Relaxed structures: I4/mmm La2BiO2(101) on P63mc CdS(0001)B

4 cells of La2BiO2(101) on 8 of CdS(0001)B, with [010] along [11-20]; the film is strained by +2.2% and −2.2% in the plane and −0.4% along its normal. The learned potential PET-MAD placed the film on the substrate, for up to three pairs of terminations. DFT then relaxed up to 6 Å on each side of the interface, with the rest of the substrate held and the rest of the film rigid, and the same atoms of each slab alone.

The interface (12 Bi, 56 Cd, 24 La, 24 O and 56 S atoms), relaxed in r2SCAN+rVV10:
172
Lattice="8.2985 0 0 0 14.3734 0 0 0 46.08" pbc="T T F"
S 6.235 0.998 6.798
Cd 4.296 2.491 6.752
Cd 8.172 2.491 6.753
S 0.192 4.913 6.81
S 3.968 4.913 6.807
Cd 6.229 5.843 6.758
S 2.086 8.185 6.798
Cd 0.147 9.678 6.752
Cd 4.022 9.678 6.753
S 4.341 12.1 6.81
S 8.117 12.1 6.807
Cd 2.079 13.03 6.758
S 2.083 1.212 6.861
S 6.233 8.399 6.861
Cd 6.229 1.141 9.317
Cd 0.054 4.825 9.329
Cd 4.1 4.825 9.327
Cd 2.08 8.327 9.317
Cd 4.203 12.012 9.329
Cd 8.249 12.012 9.327
Cd 2.08 1.206 9.44
Cd 6.23 8.392 9.44
S 4.177 2.412 10.196
S 8.28 2.412 10.196
S 6.226 5.973 10.197
S 0.028 9.599 10.196
S 4.131 9.598 10.196
S 2.076 13.159 10.197
S 2.077 5.995 10.262
S 6.226 13.182 10.262
Cd 0 2.396 12.748
Cd 4.149 2.396 12.748
Cd 2.075 5.989 12.748
Cd 6.224 5.989 12.748
Cd 0 9.582 12.748
Cd 4.149 9.582 12.748
Cd 2.075 13.176 12.748
Cd 6.224 13.176 12.748
S 2.075 1.198 13.588
S 6.224 1.198 13.588
S 0 4.791 13.588
S 4.149 4.791 13.588
S 2.075 8.384 13.588
S 6.224 8.384 13.588
S 0 11.978 13.588
S 4.149 11.978 13.588
Cd 2.075 1.198 16.128
Cd 6.224 1.198 16.128
Cd 0 4.791 16.128
Cd 4.149 4.791 16.128
Cd 2.075 8.384 16.128
Cd 6.224 8.384 16.128
Cd 0 11.978 16.128
Cd 4.149 11.978 16.128
S 0 2.396 16.968
S 4.149 2.396 16.968
S 2.075 5.989 16.968
S 6.224 5.989 16.968
S 0 9.582 16.968
S 4.149 9.582 16.968
S 2.075 13.176 16.968
S 6.224 13.176 16.968
Cd 0 2.396 19.509
Cd 4.149 2.396 19.509
Cd 2.075 5.989 19.509
Cd 6.224 5.989 19.509
Cd 0 9.582 19.509
Cd 4.149 9.582 19.509
Cd 2.075 13.176 19.509
Cd 6.224 13.176 19.509
S 2.075 1.198 20.349
S 6.224 1.198 20.349
S 0 4.791 20.349
S 4.149 4.791 20.349
S 2.075 8.384 20.349
S 6.224 8.384 20.349
S 0 11.978 20.349
S 4.149 11.978 20.349
Cd 2.075 1.198 22.889
Cd 6.224 1.198 22.889
Cd 0 4.791 22.889
Cd 4.149 4.791 22.889
Cd 2.075 8.384 22.889
Cd 6.224 8.384 22.889
Cd 0 11.978 22.889
Cd 4.149 11.978 22.889
S 4.149 2.389 23.572
S 0.003 2.399 23.717
S 2.064 6 23.68
S 6.238 5.999 23.697
S 0.004 9.584 23.686
S 4.146 9.581 23.692
S 6.223 13.165 23.783
S 2.078 13.145 23.864
Cd 4.132 2.336 26.039
Cd 6.37 5.891 26.232
Cd 1.971 6.044 26.211
Cd 4.078 9.633 26.18
Cd 0.103 9.662 26.168
Cd 0.034 2.427 26.26
Cd 6.226 13.162 26.336
Cd 2.098 13.075 26.462
S 4.141 4.875 26.753
S 2.115 1.194 27.043
S 6.214 1.254 27.02
S 6.248 8.411 27.056
S 2.074 8.414 27.201
S 0.056 4.792 27.266
S 4.267 11.833 27.435
S 8.218 11.862 27.415
Cd 6.292 10.419 28.765
Cd 4.425 3.406 28.855
O 6.267 6.164 29.439
La 0.079 7.113 29.356
La 4.213 7.183 29.409
O 2.177 6.165 29.465
O 0.122 14.183 29.697
O 4.243 14.201 29.708
La 2.191 0.789 29.984
La 6.329 0.75 29.961
La 0.125 12.303 31.027
La 4.227 12.323 31.046
La 2.177 4.768 31.244
La 6.312 4.794 31.269
O 4.237 5.936 31.411
O 0.094 5.956 31.379
O 2.168 13.338 31.432
O 6.338 13.294 31.41
Bi 6.127 9.421 31.507
Bi 2.39 9.379 32.112
Bi 0.089 2.234 32.452
Bi 4.252 2.179 32.673
O 0.097 12.718 33.349
O 2.166 5.62 33.407
O 6.332 5.7 33.417
O 4.258 12.755 33.367
La 0.131 6.697 33.682
La 4.22 6.7 33.685
La 6.325 13.906 33.732
La 2.176 13.906 33.751
La 2.174 3.86 35.02
La 6.323 3.86 35.02
La 0.099 11.046 35.02
La 4.248 11.046 35.02
O 0.101 4.978 35.282
O 4.25 4.978 35.282
O 2.175 12.164 35.282
O 6.324 12.164 35.282
Bi 0.101 1.169 36.503
Bi 4.251 1.169 36.503
Bi 2.176 8.355 36.503
Bi 6.325 8.355 36.503
O 2.174 4.459 37.272
O 6.323 4.459 37.272
O 0.099 11.646 37.272
O 4.249 11.646 37.272
La 0.099 5.623 37.603
La 4.248 5.623 37.603
La 2.174 12.81 37.603
La 6.323 12.81 37.603
La 2.175 3.11 39.15
La 6.324 3.11 39.15
La 0.101 10.296 39.15
La 4.25 10.296 39.15
O 0.1 4.079 39.293
O 4.249 4.079 39.293
O 2.175 11.266 39.293
O 6.324 11.266 39.293
Bi 0.093 0.388 39.408
Bi 4.243 0.388 39.408
Bi 2.168 7.575 39.408
Bi 6.317 7.575 39.408

The strained slab of I4/mmm La2BiO2(101) alone (12 Bi, 24 La and 24 O atoms), relaxed in r2SCAN+rVV10:
60
Lattice="8.2985 0 0 0 14.3734 0 0 0 23.04" pbc="T T F"
O 2.188 6.742 6.641
O 6.335 6.742 6.641
O 0.112 13.932 6.642
O 4.262 13.933 6.642
La 2.186 0.571 7.071
La 6.337 0.571 7.071
La 0.112 7.755 7.069
La 4.261 7.753 7.067
La 2.187 4.98 8.287
La 6.336 4.981 8.286
La 0.112 12.166 8.284
La 4.261 12.169 8.283
O 0.112 6.093 8.538
O 4.261 6.095 8.54
O 2.186 13.281 8.538
O 6.337 13.281 8.538
Bi 0.112 2.298 9.259
Bi 4.261 2.298 9.258
Bi 2.189 9.485 9.255
Bi 6.334 9.485 9.256
O 2.186 5.676 10.468
O 6.337 5.676 10.468
O 0.112 12.863 10.467
O 4.261 12.86 10.467
La 0.112 6.807 10.843
La 4.261 6.805 10.845
La 2.186 13.992 10.844
La 6.337 13.991 10.844
La 2.186 3.873 12.053
La 6.335 3.873 12.053
La 0.111 11.059 12.053
La 4.26 11.059 12.053
O 0.113 4.991 12.315
O 4.262 4.991 12.315
O 2.187 12.177 12.315
O 6.336 12.177 12.315
Bi 0.113 1.182 13.537
Bi 4.263 1.182 13.537
Bi 2.188 8.369 13.537
Bi 6.337 8.369 13.537
O 2.186 4.472 14.305
O 6.335 4.472 14.305
O 0.111 11.659 14.305
O 4.261 11.659 14.305
La 0.111 5.637 14.636
La 4.26 5.637 14.636
La 2.186 12.823 14.636
La 6.335 12.823 14.636
La 2.187 3.123 16.184
La 6.336 3.123 16.184
La 0.113 10.309 16.184
La 4.262 10.309 16.184
O 0.112 4.092 16.326
O 4.261 4.092 16.326
O 2.187 11.279 16.326
O 6.336 11.279 16.326
Bi 0.105 0.401 16.441
Bi 4.255 0.401 16.441
Bi 2.18 7.588 16.441
Bi 6.329 7.588 16.441

The interface (12 Bi, 56 Cd, 24 La, 24 O and 56 S atoms), relaxed in r2SCAN+rVV10:
172
Lattice="8.2985 0 0 0 14.3734 0 0 0 48" pbc="T T F"
Cd 4.296 2.491 7.34
Cd 8.172 2.491 7.341
Cd 6.229 5.843 7.347
Cd 0.147 9.678 7.34
Cd 4.022 9.678 7.341
Cd 2.079 13.03 7.347
S 6.235 0.998 7.386
S 2.083 1.212 7.449
S 0.192 4.913 7.399
S 3.968 4.913 7.395
S 2.086 8.185 7.386
S 6.233 8.399 7.449
S 4.341 12.1 7.399
S 8.117 12.1 7.395
Cd 6.229 1.141 9.905
Cd 0.054 4.825 9.917
Cd 4.1 4.825 9.915
Cd 2.08 8.327 9.905
Cd 4.203 12.012 9.917
Cd 8.249 12.012 9.915
Cd 2.08 1.206 10.028
Cd 6.23 8.392 10.028
S 4.177 2.412 10.784
S 8.28 2.412 10.784
S 6.226 5.973 10.785
S 0.028 9.599 10.784
S 4.131 9.598 10.784
S 2.076 13.159 10.785
S 2.077 5.995 10.85
S 6.226 13.182 10.85
Cd 0 2.396 13.336
Cd 4.149 2.396 13.336
Cd 2.075 5.989 13.336
Cd 6.224 5.989 13.336
Cd 0 9.582 13.336
Cd 4.149 9.582 13.336
Cd 2.075 13.176 13.336
Cd 6.224 13.176 13.336
S 2.075 1.198 14.176
S 6.224 1.198 14.176
S 0 4.791 14.176
S 4.149 4.791 14.176
S 2.075 8.384 14.176
S 6.224 8.384 14.176
S 0 11.978 14.176
S 4.149 11.978 14.176
Cd 2.075 1.198 16.717
Cd 6.224 1.198 16.717
Cd 0 4.791 16.717
Cd 4.149 4.791 16.717
Cd 2.075 8.384 16.717
Cd 6.224 8.384 16.717
Cd 0 11.978 16.717
Cd 4.149 11.978 16.717
S 0 2.396 17.556
S 4.149 2.396 17.556
S 2.075 5.989 17.556
S 6.224 5.989 17.556
S 0 9.582 17.556
S 4.149 9.582 17.556
S 2.075 13.176 17.556
S 6.224 13.176 17.556
Cd 0 2.396 20.097
Cd 4.149 2.396 20.097
Cd 2.075 5.989 20.097
Cd 6.224 5.989 20.097
Cd 0 9.582 20.097
Cd 4.149 9.582 20.097
Cd 2.075 13.176 20.097
Cd 6.224 13.176 20.097
S 2.075 1.198 20.937
S 6.224 1.198 20.937
S 0 4.791 20.937
S 4.149 4.791 20.937
S 2.075 8.384 20.937
S 6.224 8.384 20.937
S 0 11.978 20.937
S 4.149 11.978 20.937
Cd 2.075 1.198 23.477
Cd 6.224 1.198 23.477
Cd 0 4.791 23.477
Cd 4.149 4.791 23.477
Cd 2.075 8.384 23.477
Cd 6.224 8.384 23.477
Cd 0 11.978 23.477
Cd 4.149 11.978 23.477
S 4.143 2.394 24.299
S 2.062 5.984 24.322
S 6.216 5.995 24.253
S 0.006 9.578 24.293
S 2.087 13.172 24.313
S 6.231 13.182 24.256
S 8.293 2.402 24.355
S 4.155 9.587 24.358
Cd 6.125 6.052 26.749
Cd 3.995 2.357 26.811
Cd 1.791 5.973 26.833
Cd 0.152 9.531 26.803
Cd 2.37 13.163 26.821
Cd 6.314 13.22 26.756
Cd 8.206 2.467 26.911
Cd 4.247 9.664 26.917
S 4.031 4.833 27.627
S 0.131 12.01 27.592
S 1.961 1.158 27.747
S 6.11 1.231 27.762
S 2.191 8.338 27.756
S 6.34 8.412 27.773
S 8.067 4.848 27.855
S 4.371 12.036 27.858
Cd 5.393 3.788 29.56
Cd 7.239 10.982 29.607
La 3.264 6.915 30.219
La 7.439 7.08 30.327
La 1.054 14.122 30.26
La 5.184 14.3 30.381
O 5.409 5.983 30.468
O 7.209 13.185 30.5
O 1.189 6.184 30.575
O 3.135 13.404 30.613
Bi 2.992 2.647 31.052
Bi 7.59 2.584 31.116
Bi 5.036 9.746 31.129
Bi 1.327 9.807 31.069
La 5.323 5.046 32.605
La 1.175 5.089 32.568
O 3.277 6.284 32.645
La 7.296 12.225 32.629
La 3.147 12.271 32.581
O 7.372 6.298 32.67
O 1.04 13.468 32.667
O 5.251 13.48 32.695
Bi 3.268 2.497 34.007
Bi 1.088 9.685 34.028
Bi 7.286 2.495 34.063
Bi 5.288 9.689 34.083
O 1.145 5.925 34.804
O 5.291 5.927 34.804
O 3.171 13.116 34.81
O 7.331 13.119 34.816
La 3.22 7.041 34.966
La 7.37 7.027 34.979
La 1.101 14.236 34.98
La 5.248 14.215 34.995
La 1.123 4.22 36.372
La 5.272 4.22 36.372
La 3.197 11.407 36.372
La 7.346 11.407 36.372
O 3.197 5.346 36.777
O 7.346 5.346 36.777
O 1.122 12.532 36.777
O 5.272 12.532 36.777
Bi 3.195 1.441 38.101
Bi 7.344 1.441 38.101
Bi 1.12 8.627 38.101
Bi 5.269 8.627 38.101
O 1.121 4.852 38.723
O 5.27 4.852 38.723
O 3.195 12.038 38.723
O 7.345 12.038 38.723
La 3.197 5.968 38.981
La 7.346 5.968 38.981
La 1.122 13.155 38.981
La 5.272 13.155 38.981
La 1.12 3.246 40.245
La 5.27 3.246 40.245
La 3.195 10.433 40.245
La 7.344 10.433 40.245
O 3.196 4.245 40.653
O 7.346 4.245 40.653
O 1.122 11.432 40.653
O 5.271 11.432 40.653

The strained slab of I4/mmm La2BiO2(101) alone (12 Bi, 24 La and 24 O atoms), relaxed in r2SCAN+rVV10:
60
Lattice="8.2985 0 0 0 14.3734 0 0 0 23.04" pbc="T T F"
Bi 3.19 3.448 6.584
Bi 7.351 3.447 6.585
Bi 1.127 10.634 6.584
Bi 5.266 10.633 6.585
O 1.119 6.929 6.708
O 5.271 6.927 6.707
O 3.198 14.116 6.708
O 7.345 14.114 6.707
La 1.122 0.698 6.862
La 5.271 0.705 6.869
La 3.195 7.885 6.862
La 7.344 7.891 6.868
La 1.12 5.416 8.437
La 5.271 5.414 8.435
La 3.197 12.603 8.437
La 7.345 12.601 8.435
O 3.196 6.593 8.764
O 7.345 6.591 8.766
O 1.121 13.779 8.764
O 5.271 13.778 8.766
Bi 3.199 2.625 9.455
Bi 7.342 2.625 9.456
Bi 1.119 9.812 9.455
Bi 5.274 9.812 9.456
O 1.121 6.038 10.743
O 5.27 6.037 10.742
O 3.196 13.225 10.743
O 7.345 13.224 10.742
La 3.196 7.177 11.032
La 7.344 7.176 11.033
La 1.121 14.364 11.032
La 5.271 14.363 11.033
La 1.121 4.206 12.157
La 5.271 4.206 12.157
La 3.196 11.393 12.157
La 7.345 11.393 12.157
O 3.196 5.331 12.562
O 7.345 5.331 12.562
O 1.121 12.518 12.562
O 5.271 12.518 12.562
Bi 3.194 1.426 13.886
Bi 7.343 1.426 13.886
Bi 1.119 8.613 13.886
Bi 5.268 8.613 13.886
O 1.119 4.837 14.508
O 5.269 4.837 14.508
O 3.194 12.024 14.508
O 7.343 12.024 14.508
La 3.196 5.954 14.766
La 7.345 5.954 14.766
La 1.121 13.14 14.766
La 5.271 13.14 14.766
La 1.119 3.232 16.03
La 5.269 3.232 16.03
La 3.194 10.419 16.03
La 7.343 10.419 16.03
O 3.195 4.231 16.439
O 7.344 4.231 16.439
O 1.121 11.418 16.439
O 5.27 11.418 16.439

The interface (12 Bi, 56 Cd, 24 La, 24 O and 56 S atoms), relaxed in r2SCAN+rVV10:
172
Lattice="8.2985 0 0 0 14.3734 0 0 0 48" pbc="T T F"
S 6.231 3.59 6.63
S 2.081 10.777 6.63
Cd 6.233 1.442 8.127
Cd 4.374 4.672 8.119
Cd 8.091 4.669 8.113
Cd 2.083 8.628 8.127
Cd 0.225 11.858 8.119
Cd 3.942 11.855 8.113
S 2.08 5.995 8.715
S 6.229 13.182 8.715
Cd 2.078 1.209 9.149
Cd 6.227 8.395 9.149
S 0 2.41 9.287
S 4.162 2.407 9.282
S 6.234 5.991 9.28
S 0.013 9.593 9.282
S 4.15 9.597 9.287
S 2.085 13.178 9.28
Cd 2.073 5.987 11.388
Cd 6.223 13.174 11.388
Cd 4.175 2.408 11.797
Cd 8.274 2.408 11.8
Cd 6.224 5.958 11.794
Cd 0.026 9.594 11.797
Cd 4.124 9.595 11.8
Cd 2.075 13.145 11.794
S 2.075 1.198 12.524
S 6.224 1.198 12.524
S 0 4.791 12.524
S 4.149 4.791 12.524
S 2.075 8.384 12.524
S 6.224 8.384 12.524
S 0 11.978 12.524
S 4.149 11.978 12.524
Cd 2.075 1.198 15.065
Cd 6.224 1.198 15.065
Cd 0 4.791 15.065
Cd 4.149 4.791 15.065
Cd 2.075 8.384 15.065
Cd 6.224 8.384 15.065
Cd 0 11.978 15.065
Cd 4.149 11.978 15.065
S 0 2.396 15.904
S 4.149 2.396 15.904
S 2.075 5.989 15.904
S 6.224 5.989 15.904
S 0 9.582 15.904
S 4.149 9.582 15.904
S 2.075 13.176 15.904
S 6.224 13.176 15.904
Cd 0 2.396 18.445
Cd 4.149 2.396 18.445
Cd 2.075 5.989 18.445
Cd 6.224 5.989 18.445
Cd 0 9.582 18.445
Cd 4.149 9.582 18.445
Cd 2.075 13.176 18.445
Cd 6.224 13.176 18.445
S 2.075 1.198 19.285
S 6.224 1.198 19.285
S 0 4.791 19.285
S 4.149 4.791 19.285
S 2.075 8.384 19.285
S 6.224 8.384 19.285
S 0 11.978 19.285
S 4.149 11.978 19.285
Cd 2.075 1.198 21.825
Cd 6.224 1.198 21.825
Cd 0 4.791 21.825
Cd 4.149 4.791 21.825
Cd 2.075 8.384 21.825
Cd 6.224 8.384 21.825
Cd 0 11.978 21.825
Cd 4.149 11.978 21.825
S 0 2.396 22.665
S 4.149 2.396 22.665
S 2.075 5.989 22.665
S 6.224 5.989 22.665
S 0 9.582 22.665
S 4.149 9.582 22.665
S 2.075 13.176 22.665
S 6.224 13.176 22.665
Cd 0.041 2.49 25.19
Cd 4.129 2.453 25.192
Cd 2.129 5.968 25.184
Cd 0.031 9.395 25.163
Cd 4.148 9.556 25.203
Cd 2.037 13.124 25.198
Cd 6.083 13.195 25.205
Cd 6.326 5.92 25.26
S 8.18 11.886 25.814
S 2.076 1.165 25.936
S 6.236 1.239 26.005
S 6.215 8.362 26.024
S 4.196 4.802 26.08
S 2.115 8.355 26.11
S 0.117 4.8 26.172
S 4.082 11.946 26.181
Cd 0.097 11.366 28.186
Cd 6.201 2.171 28.309
Cd 1.969 1.198 28.438
Cd 2.24 7.644 28.644
Cd 6.267 8.28 28.568
Cd 3.347 11.569 28.606
Cd 3.929 5.148 28.681
Cd 0.621 5.152 28.873
S 6.409 5.862 29.161
S 1.516 13.151 29.229
S 3.982 2.511 29.403
S 0.057 2.537 29.477
S 0.183 9.236 29.456
S 4.121 9.355 29.499
O 0.653 5.155 31.323
O 6.998 12.157 31.43
O 4.6 5.038 31.493
La 6.758 4.134 31.576
O 3.017 12.048 31.576
La 0.839 11.195 31.71
La 2.622 3.959 31.774
La 5.023 11.042 31.894
La 0.627 6.81 33.005
La 4.73 6.783 33.014
La 2.897 13.897 33.015
La 7.007 13.927 33.006
O 6.846 5.713 33.23
O 2.664 5.687 33.325
O 0.788 12.876 33.279
O 4.964 12.851 33.358
Bi 4.895 2.307 34.123
Bi 0.666 2.317 34.155
Bi 2.729 9.481 34.217
Bi 7 9.488 34.225
O 0.651 6.149 35.233
O 4.813 6.147 35.228
O 2.822 13.328 35.242
O 6.979 13.333 35.247
La 2.726 5.03 35.616
La 6.887 5.044 35.58
La 0.745 12.211 35.615
La 4.905 12.2 35.648
La 2.779 0.721 36.877
La 6.928 0.721 36.877
La 0.704 7.908 36.877
La 4.853 7.908 36.877
O 2.78 6.79 37.139
O 6.929 6.79 37.139
O 0.705 13.977 37.139
O 4.854 13.977 37.139
Bi 0.706 3.412 38.36
Bi 4.855 3.412 38.36
Bi 2.781 10.599 38.36
Bi 6.93 10.599 38.36
O 2.779 0.122 39.129
O 6.928 0.122 39.129
O 0.704 7.308 39.129
O 4.853 7.308 39.129
La 2.779 6.144 39.46
La 6.928 6.144 39.46
La 0.704 13.331 39.46
La 4.853 13.331 39.46
La 2.78 1.471 41.007
La 6.929 1.471 41.007
La 0.705 8.658 41.007
La 4.854 8.658 41.007
O 0.705 0.502 41.15
O 4.854 0.502 41.15
O 2.779 7.688 41.15
O 6.929 7.688 41.15
Bi 0.698 4.193 41.265
Bi 4.848 4.193 41.265
Bi 2.773 11.379 41.265
Bi 6.922 11.379 41.265
